Relaxed structures from a DFT study of Al in place of Zr paired with a vacancy of O at the 180° domain wall on (100) in polar orthorhombic (Pca21) ZrO2

They can include metastable forms and reference structures, such as a clean host or a free molecule. Learned potentials proposed many of the starting structures, and made any amorphous part.

The defect with the wall at one place (AlO127Zr63, charge +1), relaxed in r2SCAN+rVV10:
191
Lattice="5.0826 5.0604 0 -5.0826 5.0604 0 -0.0706 -0.079 42.0612" pbc="T T T"
Zr 0.05 4.979 0.173
Zr 0.05 10.04 0.173
O -2.836 5.838 0.607
O 2.247 5.839 0.607
O -1.284 3.451 1.263
O -1.284 8.511 1.264
O 1.255 3.637 1.369
O 1.255 8.697 1.369
O -0.501 0.801 1.961
O -0.501 5.861 1.96
Zr -2.466 4.936 2.463
Zr 2.616 4.936 2.463
Zr 0.032 2.592 2.794
Zr 0.032 7.652 2.794
O -3.135 6.683 3.263
O 1.947 6.683 3.263
O -1.214 3.972 3.871
O 3.869 3.972 3.872
O -3.759 3.951 4.013
O 1.324 3.951 4.013
O -0.627 1.597 4.559
O -0.627 6.657 4.559
Zr -2.491 2.579 5.084
Zr 2.592 2.579 5.084
Zr 0.053 4.932 5.418
Zr 0.053 9.992 5.418
O -3.171 5.918 5.929
O 1.912 5.918 5.929
O -1.212 3.55 6.482
O -1.212 8.61 6.482
O 1.329 3.556 6.652
O 1.329 8.616 6.652
O -0.633 0.855 7.194
O -0.633 5.915 7.194
Zr -2.483 4.923 7.716
Zr 2.599 4.923 7.716
Zr 0.057 2.57 8.045
Zr 0.057 7.631 8.045
O -3.173 6.638 8.572
O 1.91 6.637 8.572
O -1.209 3.939 9.113
O 3.874 3.938 9.113
O -3.749 3.941 9.285
O 1.334 3.941 9.285
O -0.625 1.574 9.835
O -0.625 6.635 9.835
Zr -2.483 2.56 10.345
Zr -2.483 7.62 10.345
Zr 0.063 4.915 10.675
Zr 0.063 9.976 10.675
O -3.159 5.897 11.207
O 1.924 5.897 11.207
O -1.204 3.54 11.748
O -1.204 8.6 11.748
O 1.336 3.529 11.907
O 1.336 8.59 11.907
O -0.603 0.825 12.493
O -0.603 5.886 12.493
Zr -2.477 4.903 12.973
Zr 2.605 4.903 12.973
Zr 0.073 2.559 13.302
Zr 0.073 7.62 13.303
O -3.117 6.656 13.815
O 1.965 6.656 13.815
O -1.214 3.9 14.391
O 3.869 3.9 14.392
O -3.756 3.958 14.509
O 1.327 3.958 14.509
O -0.49 1.611 15.179
O -0.49 6.672 15.181
Zr -2.481 2.532 15.591
Zr -2.481 7.592 15.591
Zr 0.089 4.878 15.913
Zr 0.088 9.939 15.915
O -2.819 5.735 16.339
O 2.264 5.735 16.339
O 1.246 3.303 17.074
O -1.295 3.628 17.087
O 1.245 8.362 17.075
O -1.296 8.687 17.092
O 0.244 0.668 17.827
O 0.247 5.727 17.828
Zr -2.691 4.865 18.208
Zr 2.391 4.866 18.207
Zr -0.108 2.523 18.53
Zr -0.109 7.579 18.532
O -2.094 6.646 18.997
O 2.992 6.647 18.994
O -3.918 3.924 19.641
O 1.166 3.925 19.64
O -1.376 3.889 19.782
O 3.702 3.874 19.794
O 0.535 1.562 20.351
O 0.535 6.624 20.357
Zr 2.416 2.523 20.824
Zr 2.423 7.582 20.823
Zr -0.111 9.927 21.149
Zr -0.104 4.876 21.154
O -1.958 5.88 21.707
O 3.106 5.858 21.697
O 1.163 3.513 22.23
O 1.156 8.559 22.233
O -1.383 3.497 22.41
O -1.377 8.569 22.476
O 0.609 0.805 22.944
O 0.588 5.868 23.01
Zr -2.656 4.868 23.438
Zr 2.437 4.884 23.482
Zr -0.091 2.499 23.751
Zr -0.114 7.583 23.82
O -1.904 6.533 24.429
O 3.188 6.544 24.37
O -3.934 3.872 24.824
O 1.161 3.856 24.829
O -1.393 3.872 25.009
O 3.692 3.843 25.183
O 0.649 1.538 25.584
O 0.67 6.578 25.729
Zr -2.611 2.516 26.137
Zr 2.421 2.489 26.167
Zr -0.157 4.838 26.273
Zr -0.056 9.931 26.458
O 3.174 5.89 27.072
O -1.737 5.975 27.07
O -3.73 3.716 27.374
O 1.261 3.855 27.502
O -1.277 3.557 27.662
O -1.109 8.613 27.967
O 0.749 1.036 28.132
Zr 2.631 4.859 28.836
Zr -2.643 4.953 28.759
Zr -0.074 2.611 29.076
Al -0.401 7.822 29.514
O 3.219 6.622 29.616
O -1.927 6.699 29.65
O -4.051 3.972 30.058
O 1.144 4.013 30.1
O -1.438 3.97 30.303
O 3.656 3.934 30.473
O 0.562 6.631 30.529
O 0.586 1.619 30.846
Zr -2.723 2.613 31.32
Zr 2.354 2.573 31.471
Zr -0.144 4.992 31.682
Zr 4.947 5.012 31.762
O -1.948 5.967 32.25
O 3.085 5.992 32.221
O 1.111 8.661 32.725
O 1.094 3.633 32.757
O -1.422 3.605 32.922
O 3.646 3.63 33.006
O 0.571 6.031 33.369
O 0.598 0.941 33.466
Zr -2.668 4.948 34.034
Zr 2.383 4.993 34.031
Zr -0.158 2.629 34.355
Zr -0.159 7.682 34.363
O -1.979 6.665 34.867
O 3.1 6.689 34.861
O -3.969 3.987 35.387
O 1.108 3.998 35.385
O -1.425 3.986 35.575
O 3.651 3.986 35.594
O 0.539 1.624 36.113
O 0.557 6.662 36.089
Zr -2.69 2.611 36.665
Zr 2.39 2.61 36.661
Zr -0.148 4.968 36.999
Zr 4.931 4.971 36.993
O -2.005 5.951 37.495
O 3.073 5.951 37.495
O 1.118 3.593 38.036
O 1.116 8.651 38.031
O -1.427 3.577 38.186
O -1.428 8.638 38.192
O 0.497 0.864 38.785
O 0.499 5.93 38.778
Zr 2.411 4.95 39.29
Zr -2.673 4.951 39.289
Zr -0.179 2.606 39.618
Zr -0.181 7.669 39.617
O -2.146 6.745 40.092
O 2.938 6.746 40.091
O -3.896 3.902 40.684
O 1.187 3.903 40.684
O -1.355 4.095 40.791
O 3.728 4.095 40.794
O 0.183 1.701 41.446
O 0.183 6.76 41.444
Zr -2.692 2.56 41.91
Zr 2.39 2.56 41.91

The defect with the wall at one place (AlO127Zr63, charge +1), relaxed in r2SCAN+rVV10:
191
Lattice="5.0826 5.0604 0 -5.0826 5.0604 0 -0.0706 -0.079 42.0612" pbc="T T T"
Zr 0.092 4.924 0.145
Zr 0.093 9.984 0.146
O -2.784 5.781 0.614
O 2.293 5.783 0.615
O -1.25 3.388 1.264
O -1.25 8.447 1.266
O 1.29 3.579 1.376
O 1.291 8.641 1.382
O -0.462 0.737 1.967
O -0.461 5.796 1.971
Zr -2.427 4.878 2.438
Zr 2.654 4.876 2.438
Zr 0.061 2.533 2.765
Zr 0.063 7.59 2.767
O -3.112 6.615 3.277
O 1.976 6.615 3.279
O -1.186 3.903 3.866
O 3.898 3.902 3.866
O -3.729 3.884 4.039
O 1.349 3.899 4.027
O -0.612 1.528 4.565
O -0.611 6.591 4.572
Zr -2.462 2.513 5.063
Zr -2.469 7.573 5.061
Zr 0.066 4.871 5.396
Zr 0.074 9.922 5.391
O -3.164 5.865 5.957
O 1.899 5.886 5.968
O -1.2 3.509 6.465
O -1.193 8.556 6.466
O 1.346 3.491 6.653
O 1.339 8.563 6.72
O -0.658 0.805 7.179
O -0.637 5.867 7.247
Zr -2.476 4.878 7.725
Zr 2.617 4.862 7.681
Zr 0.052 2.493 7.991
Zr 0.077 7.575 8.061
O -3.234 6.533 8.62
O 1.859 6.522 8.679
O -1.198 3.848 9.068
O -1.186 8.924 9.062
O 1.355 3.864 9.25
O -3.729 3.835 9.426
O -0.692 1.529 9.823
O -0.712 6.569 9.969
Zr -2.459 2.481 10.411
Zr -2.509 7.569 10.378
Zr 0.121 4.833 10.514
Zr 0.02 9.925 10.699
O -3.214 5.885 11.317
O 1.694 5.97 11.316
O 3.693 3.711 11.613
O -1.298 3.85 11.742
O 1.24 3.549 11.903
O 1.072 8.606 12.21
O -0.79 1.033 12.37
Zr 2.606 4.946 13
Zr -2.668 4.852 13.077
Zr 0.038 2.604 13.317
Al 0.365 7.814 13.756
O -3.258 6.614 13.86
O 1.889 6.69 13.894
O -1.179 4.006 14.34
O -1.067 9.026 14.298
O 1.402 3.961 14.546
O -3.691 3.925 14.716
O -0.601 6.623 14.769
O -0.625 1.611 15.084
Zr -2.395 7.666 15.561
Zr -2.388 2.565 15.713
Zr 0.109 4.985 15.923
Zr -4.983 5.006 16.002
O -3.126 5.989 16.465
O 1.907 5.963 16.494
O -1.13 3.627 16.996
O -1.146 8.654 16.964
O 1.387 3.6 17.167
O -3.681 3.626 17.251
O -0.614 6.027 17.605
O -0.642 0.937 17.701
Zr 2.632 4.941 18.277
Zr -2.418 4.987 18.274
Zr 0.12 2.621 18.595
Zr 0.121 7.674 18.602
O -3.145 6.676 19.105
O 1.934 6.652 19.112
O -1.143 3.99 19.623
O 3.933 3.979 19.625
O -3.687 3.972 19.845
O 1.39 3.973 19.825
O -0.588 1.611 20.342
O -0.607 6.648 20.318
Zr -2.428 2.599 20.906
Zr -2.431 7.661 20.91
Zr -4.967 4.966 21.232
Zr 0.111 4.963 21.238
O -3.127 5.953 21.741
O 1.951 5.952 21.742
O -1.152 3.583 22.27
O -1.15 8.641 22.266
O 1.387 3.584 22.456
O 1.388 8.646 22.463
O -0.584 0.888 22.99
O -0.585 5.953 22.983
Zr -2.432 4.947 23.541
Zr 2.652 4.949 23.539
Zr 0.116 2.594 23.868
Zr 0.117 7.657 23.867
O -3.116 6.668 24.369
O 1.968 6.667 24.37
O -1.154 3.964 24.912
O 3.928 3.964 24.911
O -3.696 3.968 25.084
O 1.386 3.969 25.081
O -0.558 1.608 25.649
O -0.559 6.667 25.647
Zr -2.432 2.589 26.169
Zr -2.432 7.649 26.168
Zr -4.965 4.939 26.498
Zr 0.118 4.939 26.497
O -3.074 5.895 26.98
O 2.009 5.895 26.98
O -1.169 3.583 27.555
O -1.169 8.643 27.555
O 1.37 3.533 27.683
O 1.37 8.594 27.684
O -0.455 0.813 28.341
O -0.455 5.874 28.341
Zr -2.442 4.942 28.788
Zr 2.641 4.942 28.787
Zr 0.136 2.599 29.109
Zr 0.136 7.659 29.109
O -2.796 6.796 29.505
O 2.287 6.796 29.505
O -1.26 3.836 30.248
O 3.822 3.837 30.248
O -3.801 4.161 30.254
O 1.282 4.161 30.253
O 0.265 1.73 30.994
O 0.265 6.79 30.994
Zr -2.651 2.588 31.404
Zr 2.431 2.588 31.404
Zr -0.079 4.934 31.726
Zr -0.079 9.995 31.726
O -2.072 5.856 32.156
O 3.011 5.856 32.156
O 1.192 3.511 32.821
O 1.192 8.572 32.821
O -1.35 3.563 32.939
O -1.35 8.624 32.939
O 0.548 0.81 33.524
O 0.548 5.87 33.524
Zr -2.639 4.908 34.013
Zr 2.443 4.908 34.013
Zr -0.093 2.564 34.344
Zr -0.093 7.625 34.344
O -1.973 6.644 34.841
O 3.11 6.644 34.842
O -3.907 3.935 35.425
O 1.176 3.935 35.425
O -1.367 3.934 35.575
O 3.715 3.934 35.575
O 0.573 1.575 36.142
O 0.573 6.635 36.142
Zr -2.639 2.553 36.637
Zr 2.443 2.553 36.637
Zr -0.093 4.903 36.974
Zr -0.093 9.964 36.974
O -1.969 5.882 37.494
O 3.113 5.883 37.495
O 1.172 3.529 38.053
O 1.172 8.589 38.053
O -1.374 3.51 38.186
O -1.374 8.571 38.186
O 0.54 0.797 38.802
O 0.54 5.857 38.803
Zr -2.624 4.89 39.261
Zr 2.459 4.89 39.261
Zr -0.126 2.547 39.593
Zr -0.127 7.608 39.593
O -2.096 6.684 40.097
O 2.987 6.683 40.1
O -3.851 3.847 40.693
O 1.231 3.848 40.693
O -1.313 4.032 40.794
O 3.77 4.033 40.795
O 0.239 1.646 41.454
O 0.234 6.708 41.456
Zr -2.651 2.504 41.882
Zr 2.433 2.503 41.882

The defect with the wall at one place (AlO127Zr63, charge +1), relaxed in r2SCAN+rVV10:
191
Lattice="5.0826 5.0604 0 -5.0826 5.0604 0 -0.0706 -0.079 42.0612" pbc="T T T"
Zr 0.061 4.962 0.167
Zr 0.061 10.022 0.167
O -2.818 5.822 0.613
O 2.264 5.822 0.613
O -1.273 3.432 1.269
O -1.273 8.492 1.269
O 1.266 3.62 1.374
O 1.266 8.681 1.374
O -0.485 0.781 1.968
O -0.485 5.842 1.968
Zr -2.452 4.918 2.458
Zr 2.631 4.918 2.458
Zr 0.044 2.575 2.788
Zr 0.044 7.635 2.788
O -3.121 6.664 3.272
O 1.962 6.664 3.272
O -1.201 3.953 3.876
O 3.882 3.953 3.876
O -3.746 3.934 4.019
O 1.337 3.934 4.019
O -0.612 1.58 4.568
O -0.612 6.64 4.568
Zr -2.477 2.561 5.079
Zr -2.477 7.621 5.079
Zr 0.066 4.913 5.413
Zr 0.066 9.974 5.413
O -3.157 5.901 5.94
O 1.926 5.901 5.94
O -1.198 3.534 6.488
O -1.198 8.594 6.488
O 1.343 3.536 6.659
O 1.343 8.597 6.659
O -0.618 0.837 7.205
O -0.618 5.898 7.205
Zr -2.47 4.906 7.712
Zr 2.613 4.906 7.712
Zr 0.071 2.554 8.041
Zr 0.07 7.615 8.042
O -3.158 6.62 8.584
O 1.924 6.62 8.584
O -1.195 3.92 9.12
O 3.888 3.92 9.121
O -3.735 3.927 9.293
O 1.348 3.926 9.292
O -0.609 1.558 9.848
O -0.61 6.619 9.848
Zr -2.468 2.543 10.342
Zr -2.469 7.603 10.342
Zr 0.076 4.897 10.672
Zr 0.077 9.958 10.675
O -3.143 5.88 11.219
O 1.938 5.881 11.219
O -1.19 3.525 11.757
O -1.19 8.585 11.76
O 1.35 3.51 11.913
O 1.351 8.57 11.915
O -0.588 0.808 12.508
O -0.586 5.869 12.507
Zr -2.461 4.888 12.972
Zr 2.618 4.889 12.969
Zr 0.086 2.546 13.304
Zr 0.089 7.602 13.302
O -3.101 6.643 13.827
O 1.981 6.641 13.826
O -1.197 3.885 14.403
O 3.882 3.883 14.409
O -3.741 3.946 14.514
O 1.339 3.95 14.512
O -0.476 1.591 15.197
O -0.469 6.659 15.199
Zr -2.467 2.514 15.592
Zr -2.467 7.58 15.588
Zr 0.109 4.867 15.923
Zr 0.097 9.91 15.909
O -2.803 5.728 16.347
O 2.28 5.711 16.353
O 1.259 3.281 17.061
O -1.28 3.624 17.088
O 1.256 8.339 17.073
O -1.279 8.661 17.137
O 0.271 0.636 17.833
O 0.284 5.721 17.879
Zr -2.699 4.852 18.195
Zr 2.41 4.857 18.223
Zr -0.09 2.486 18.5
Zr -0.1 7.575 18.568
O 3.03 6.613 19.012
O -2.049 6.605 19.072
O -3.921 3.897 19.612
O 1.175 3.881 19.602
O -1.384 3.859 19.733
O 3.707 3.836 19.896
O 0.576 1.581 20.355
O 0.607 6.608 20.486
Zr 2.406 2.506 20.887
Zr 2.455 7.579 20.868
Zr -0.162 4.83 21.005
Zr -0.057 9.92 21.2
O -1.801 5.949 21.749
O 3.138 5.868 21.772
O -3.749 3.682 22.137
O 1.243 3.84 22.25
O -1.288 3.557 22.391
O -1.129 8.604 22.684
O 0.714 1.007 22.882
Zr -2.655 4.946 23.486
Zr 2.62 4.858 23.562
Zr -0.08 2.611 23.805
Al -0.403 7.822 24.232
O 3.205 6.623 24.332
O -1.931 6.693 24.362
O -4.056 3.973 24.797
O 1.14 4.013 24.833
O -1.442 3.964 25.031
O 3.652 3.931 25.194
O 0.555 6.63 25.254
O 0.579 1.621 25.575
Zr 2.354 7.669 26.046
Zr 2.35 2.571 26.195
Zr -0.148 4.988 26.408
Zr 4.946 5.008 26.488
O 3.084 5.99 26.945
O -1.951 5.966 26.973
O 1.094 3.629 27.483
O 1.109 8.656 27.454
O -1.424 3.605 27.653
O 3.644 3.629 27.734
O 0.574 6.029 28.09
O 0.601 0.938 28.188
Zr -2.67 4.946 28.762
Zr 2.381 4.991 28.758
Zr -0.156 2.625 29.08
Zr -0.157 7.679 29.088
O -1.971 6.657 29.596
O 3.107 6.68 29.59
O -3.969 3.985 30.112
O 1.107 3.995 30.109
O -1.426 3.977 30.313
O 3.651 3.976 30.331
O 0.553 1.616 30.827
O 0.572 6.653 30.802
Zr -2.687 2.605 31.397
Zr 2.392 2.604 31.393
Zr -0.146 4.968 31.723
Zr 4.933 4.971 31.718
O -1.983 5.96 32.23
O 3.095 5.96 32.23
O 1.117 3.589 32.756
O 1.115 8.647 32.752
O -1.422 3.591 32.947
O -1.423 8.652 32.953
O 0.556 0.896 33.471
O 0.557 5.961 33.464
Zr -2.686 4.955 34.027
Zr 2.398 4.953 34.029
Zr -0.148 2.599 34.355
Zr -0.15 7.661 34.354
O -1.991 6.666 34.864
O 3.092 6.667 34.863
O -3.962 3.969 35.398
O 1.121 3.969 35.398
O -1.42 3.972 35.578
O 3.662 3.971 35.581
O 0.543 1.602 36.12
O 0.544 6.661 36.118
Zr -2.684 2.593 36.656
Zr 2.398 2.593 36.657
Zr -0.142 4.947 36.989
Zr 4.94 4.947 36.99
O -2.004 5.928 37.497
O 3.079 5.928 37.497
O 1.126 3.573 38.042
O 1.126 8.633 38.042
O -1.419 3.555 38.189
O -1.419 8.616 38.19
O 0.503 0.844 38.791
O 0.503 5.905 38.79
Zr -2.664 4.932 39.282
Zr 2.419 4.932 39.282
Zr -0.168 2.588 39.611
Zr -0.168 7.649 39.611
O -2.134 6.726 40.096
O 2.948 6.726 40.096
O -3.886 3.885 40.69
O 1.197 3.886 40.689
O -1.346 4.075 40.796
O 3.737 4.075 40.796
O 0.197 1.684 41.45
O 0.198 6.744 41.45
Zr -2.681 2.544 41.903
Zr 2.402 2.544 41.903

The defect with the wall at one place (AlO127Zr63, charge +1), relaxed in r2SCAN+rVV10:
191
Lattice="5.0826 5.0604 0 -5.0826 5.0604 0 -0.0706 -0.079 42.0612" pbc="T T T"
Zr 0.065 4.962 0.167
Zr 0.064 10.022 0.167
O -2.816 5.822 0.614
O 2.267 5.822 0.614
O -1.27 3.431 1.269
O -1.27 8.491 1.269
O 1.27 3.619 1.375
O 1.27 8.68 1.375
O -0.483 0.781 1.969
O -0.483 5.841 1.969
Zr -2.448 4.917 2.46
Zr 2.634 4.917 2.46
Zr 0.048 2.573 2.79
Zr 0.048 7.634 2.79
O -3.119 6.662 3.274
O 1.964 6.662 3.274
O -1.197 3.951 3.878
O 3.885 3.951 3.878
O -3.742 3.932 4.023
O 1.341 3.932 4.023
O -0.61 1.577 4.57
O -0.61 6.637 4.57
Zr -2.473 2.559 5.083
Zr -2.473 7.619 5.083
Zr 0.07 4.912 5.417
Zr 0.07 9.972 5.417
O -3.155 5.901 5.945
O 1.927 5.901 5.945
O -1.195 3.532 6.49
O -1.195 8.592 6.491
O 1.346 3.536 6.666
O 1.346 8.596 6.666
O -0.618 0.836 7.207
O -0.618 5.897 7.207
Zr -2.466 4.904 7.718
Zr 2.617 4.904 7.718
Zr 0.074 2.55 8.046
Zr 0.073 7.611 8.047
O -3.16 6.613 8.592
O 1.922 6.613 8.592
O -1.192 3.916 9.123
O 3.891 3.916 9.124
O -3.731 3.92 9.305
O 1.352 3.92 9.304
O -0.614 1.551 9.847
O -0.615 6.611 9.847
Zr -2.464 2.539 10.351
Zr -2.465 7.598 10.351
Zr 0.077 4.895 10.679
Zr 0.078 9.956 10.681
O -3.152 5.885 11.234
O 1.93 5.885 11.234
O -1.186 3.523 11.76
O -1.186 8.582 11.763
O 1.354 3.512 11.935
O 1.354 8.572 11.938
O -0.606 0.818 12.495
O -0.603 5.879 12.495
Zr -2.459 4.888 12.984
Zr 2.621 4.888 12.98
Zr 0.087 2.535 13.316
Zr 0.088 7.594 13.314
O -3.134 6.61 13.866
O 1.944 6.607 13.866
O -1.182 3.895 14.4
O 3.898 3.895 14.408
O -3.723 3.916 14.56
O 1.357 3.92 14.557
O -0.577 1.545 15.159
O -0.575 6.611 15.164
Zr -2.453 2.526 15.613
Zr -2.454 7.593 15.613
Zr 0.086 9.918 15.944
Zr 0.1 4.875 15.95
O -3.106 5.84 16.474
O 1.998 5.825 16.477
O -1.19 3.538 17.038
O 1.354 3.46 17.14
O -1.184 8.57 17.074
O 1.343 8.513 17.153
O -0.464 0.726 17.854
O -0.463 5.814 17.896
Zr -2.483 4.901 18.219
Zr 2.631 4.885 18.235
Zr 0.122 2.523 18.531
Zr 0.142 7.608 18.6
O -2.82 6.749 19.02
O 2.273 6.737 18.995
O -1.297 3.773 19.692
O -3.832 4.127 19.687
O 1.258 4.108 19.665
O -1.283 8.797 19.829
O 0.261 1.75 20.498
O 0.388 6.721 20.621
Zr 2.354 2.556 20.895
Zr 2.422 7.598 20.9
Zr -0.16 4.844 21.017
Zr -0.053 9.944 21.215
O -1.982 5.896 21.618
O 3.025 5.826 21.721
O 1.289 8.688 22.201
O 1.204 3.808 22.292
O -1.311 3.609 22.407
O -1.172 8.618 22.651
O 0.645 0.963 22.922
Zr -2.681 4.947 23.484
Zr 2.596 4.867 23.56
Zr -0.097 2.623 23.805
Al -0.398 7.836 24.194
O 3.18 6.642 24.304
O -1.93 6.698 24.31
O -4.058 3.985 24.816
O 1.135 4.021 24.844
O -1.447 3.964 25.032
O 3.654 3.933 25.171
O 0.542 6.638 25.235
O 0.573 1.633 25.572
Zr 2.346 7.672 26.041
Zr 2.351 2.581 26.179
Zr -0.149 4.993 26.402
Zr 4.947 5.008 26.48
O 3.079 5.988 26.927
O -1.96 5.97 26.952
O 1.098 3.627 27.479
O 1.11 8.655 27.455
O -1.422 3.612 27.649
O 3.647 3.631 27.72
O 0.571 6.031 28.082
O 0.595 0.936 28.184
Zr 2.382 4.992 28.748
Zr -2.67 4.95 28.755
Zr -0.154 2.629 29.073
Zr -0.154 7.684 29.082
O -1.971 6.661 29.586
O 3.105 6.683 29.579
O -3.966 3.989 30.108
O 1.11 3.999 30.102
O -1.424 3.979 30.308
O 3.654 3.979 30.322
O 0.554 1.62 30.822
O 0.572 6.657 30.796
Zr -2.685 2.607 31.39
Zr 2.394 2.607 31.386
Zr -0.143 4.97 31.718
Zr 4.936 4.974 31.713
O -1.981 5.963 32.223
O 3.097 5.962 32.223
O 1.118 8.648 32.747
O 1.12 3.591 32.751
O -1.419 3.593 32.942
O -1.42 8.655 32.948
O 0.558 0.898 33.467
O 0.559 5.963 33.459
Zr -2.684 4.956 34.023
Zr 2.4 4.955 34.024
Zr -0.147 7.663 34.35
Zr -0.146 2.6 34.351
O -1.988 6.667 34.859
O 3.095 6.668 34.859
O -3.959 3.97 35.394
O 1.124 3.97 35.394
O -1.417 3.973 35.575
O 3.665 3.972 35.577
O 0.547 1.603 36.117
O 0.547 6.662 36.114
Zr -2.681 2.594 36.653
Zr 2.401 2.594 36.654
Zr -0.139 4.948 36.987
Zr 4.944 4.948 36.987
O -2.001 5.93 37.495
O 3.082 5.93 37.495
O 1.129 3.574 38.039
O 1.129 8.634 38.039
O -1.415 3.556 38.188
O -1.415 8.617 38.188
O 0.507 0.845 38.788
O 0.507 5.906 38.788
Zr -2.66 4.932 39.281
Zr 2.422 4.933 39.281
Zr -0.165 2.589 39.611
Zr -0.165 7.649 39.611
O -2.131 6.726 40.095
O 2.952 6.726 40.095
O -3.882 3.885 40.689
O 1.2 3.885 40.689
O -1.342 4.075 40.796
O 3.74 4.075 40.796
O 0.201 1.683 41.449
O 0.201 6.743 41.449
Zr -2.677 2.543 41.904
Zr 2.405 2.543 41.903

The defect with the wall at one place (AlO127Zr63, charge +1), relaxed in r2SCAN+rVV10:
191
Lattice="5.0826 5.0604 0 -5.0826 5.0604 0 -0.0706 -0.079 42.0612" pbc="T T T"
Zr 0.084 4.969 0.168
Zr 0.084 10.03 0.168
O -2.807 5.826 0.612
O 2.275 5.826 0.612
O -1.259 3.436 1.266
O -1.26 8.496 1.266
O 1.28 3.623 1.375
O 1.28 8.683 1.375
O -0.477 0.785 1.964
O -0.478 5.846 1.964
Zr -2.445 4.921 2.462
Zr 2.638 4.921 2.462
Zr 0.048 2.578 2.794
Zr 0.048 7.638 2.794
O -3.122 6.663 3.273
O 1.96 6.663 3.273
O -1.203 3.952 3.878
O 3.88 3.952 3.878
O -3.749 3.933 4.028
O 1.334 3.933 4.028
O -0.621 1.577 4.567
O -0.622 6.638 4.567
Zr -2.486 2.558 5.089
Zr -2.486 7.618 5.089
Zr 0.053 4.912 5.424
Zr 0.053 9.973 5.424
O -3.177 5.904 5.947
O 1.905 5.904 5.947
O -1.217 3.533 6.494
O -1.217 8.594 6.493
O 1.322 3.538 6.677
O 1.322 8.598 6.677
O -0.649 0.838 7.207
O -0.649 5.898 7.207
Zr -2.495 4.905 7.728
Zr 2.588 4.905 7.728
Zr 0.039 2.551 8.057
Zr 0.039 7.611 8.057
O -3.203 6.607 8.6
O 1.88 6.607 8.6
O -1.232 3.912 9.129
O 3.85 3.912 9.129
O -3.772 3.914 9.323
O 1.31 3.914 9.323
O -0.667 1.544 9.848
O -0.667 6.605 9.848
Zr -2.513 2.532 10.367
Zr -2.512 7.592 10.367
Zr 0.024 4.892 10.694
Zr 0.025 9.953 10.694
O -3.218 5.888 11.248
O 1.863 5.89 11.25
O -1.244 3.521 11.768
O -1.244 8.582 11.766
O 1.295 3.514 11.966
O 1.295 8.574 11.967
O -0.685 0.823 12.493
O -0.686 5.881 12.493
Zr -2.525 4.886 13.005
Zr 2.558 4.885 13.005
Zr 0.012 2.53 13.332
Zr 0.013 7.587 13.332
O -3.239 6.584 13.893
O 1.847 6.582 13.898
O -1.261 3.884 14.412
O 3.824 3.883 14.403
O -3.801 3.896 14.609
O 1.282 3.9 14.612
O -0.699 1.519 15.146
O -0.695 6.578 15.143
Zr -2.541 2.512 15.645
Zr -2.541 7.572 15.643
Zr -0.004 4.866 15.977
Zr 0.001 9.929 15.967
O -3.241 5.865 16.538
O 1.827 5.881 16.562
O -1.269 8.57 17.029
O -1.273 3.503 17.052
O 1.26 3.483 17.244
O 1.272 8.549 17.247
O -0.699 0.797 17.817
O -0.712 5.851 17.817
Zr -2.558 4.874 18.287
Zr 2.54 4.857 18.284
Zr -0.016 2.508 18.614
Zr 0.01 7.564 18.605
O -3.293 6.573 19.184
O 1.833 6.536 19.257
O 3.813 3.825 19.64
O -1.287 3.847 19.69
O 1.277 3.888 19.844
O -3.809 3.857 19.85
O -0.617 6.616 20.522
O -0.783 1.542 20.591
Zr -2.482 7.566 20.95
Zr 2.433 7.579 21.002
Zr 0.011 4.801 21.135
Zr -4.981 4.903 21.216
O -2.968 5.685 21.574
O 1.668 5.861 21.955
O 3.71 3.856 22.244
O 1.209 3.333 22.385
O -1.336 3.762 22.394
O 1.106 8.347 22.546
O 0.258 0.72 23.135
Zr 2.542 4.885 23.538
Zr -2.728 5.013 23.523
Zr -0.097 2.58 23.827
O -1.47 6.578 23.754
Al -0.044 7.805 24.002
O 3.131 6.681 24.249
O 1.236 4.036 24.874
O 3.824 3.804 24.992
O -3.884 4.027 24.966
O -1.323 3.927 25.053
O 0.66 6.674 25.314
O 0.815 1.602 25.489
Zr -2.632 2.622 26.07
Zr 2.48 2.677 26.171
Zr -0.049 5.031 26.368
Zr -0.017 10.038 26.437
O -1.87 6.001 26.839
O 3.203 5.953 26.869
O 1.217 3.629 27.465
O 1.21 8.654 27.5
O -1.318 3.647 27.658
O -1.319 8.701 27.674
O 0.685 0.95 28.133
O 0.673 6.025 28.094
Zr -2.582 4.972 28.732
Zr 2.489 5.004 28.732
Zr -0.055 2.641 29.056
Zr -0.041 7.694 29.074
O -1.884 6.687 29.543
O 3.193 6.702 29.549
O -3.863 4.018 30.105
O 1.21 4.014 30.085
O -1.327 3.992 30.297
O 3.753 3.993 30.294
O 0.642 1.631 30.798
O 0.658 6.68 30.791
Zr -2.594 2.63 31.38
Zr 2.482 2.625 31.366
Zr -0.059 4.986 31.703
Zr -0.06 10.049 31.702
O -1.905 5.977 32.201
O 3.178 5.976 32.204
O 1.2 3.601 32.731
O 1.199 8.66 32.736
O -1.339 3.611 32.931
O -1.341 8.67 32.929
O 0.631 5.974 33.45
O 0.632 0.913 33.452
Zr -2.613 4.968 34.013
Zr 2.471 4.966 34.011
Zr -0.079 2.612 34.342
Zr -0.08 7.674 34.34
O -1.925 6.681 34.846
O 3.158 6.681 34.846
O -3.897 3.984 35.38
O 1.186 3.983 35.379
O -1.357 3.983 35.565
O 3.726 3.983 35.564
O 0.603 1.614 36.106
O 0.603 6.674 36.105
Zr -2.628 2.607 36.645
Zr 2.455 2.608 36.646
Zr -0.09 4.962 36.981
Zr -0.09 10.022 36.981
O -1.955 5.941 37.487
O 3.128 5.941 37.487
O 1.173 3.584 38.028
O 1.173 8.644 38.028
O -1.373 3.569 38.18
O -1.373 8.629 38.18
O 0.545 0.856 38.782
O 0.545 5.917 38.782
Zr -2.625 4.94 39.277
Zr 2.458 4.94 39.277
Zr -0.134 2.597 39.608
Zr -0.133 7.658 39.608
O -2.102 6.735 40.091
O 2.981 6.735 40.091
O -3.855 3.894 40.682
O 1.227 3.894 40.682
O -1.316 4.084 40.791
O 3.767 4.084 40.791
O 0.225 1.691 41.444
O 0.225 6.752 41.444
Zr -2.661 2.547 41.902
Zr 2.422 2.547 41.902
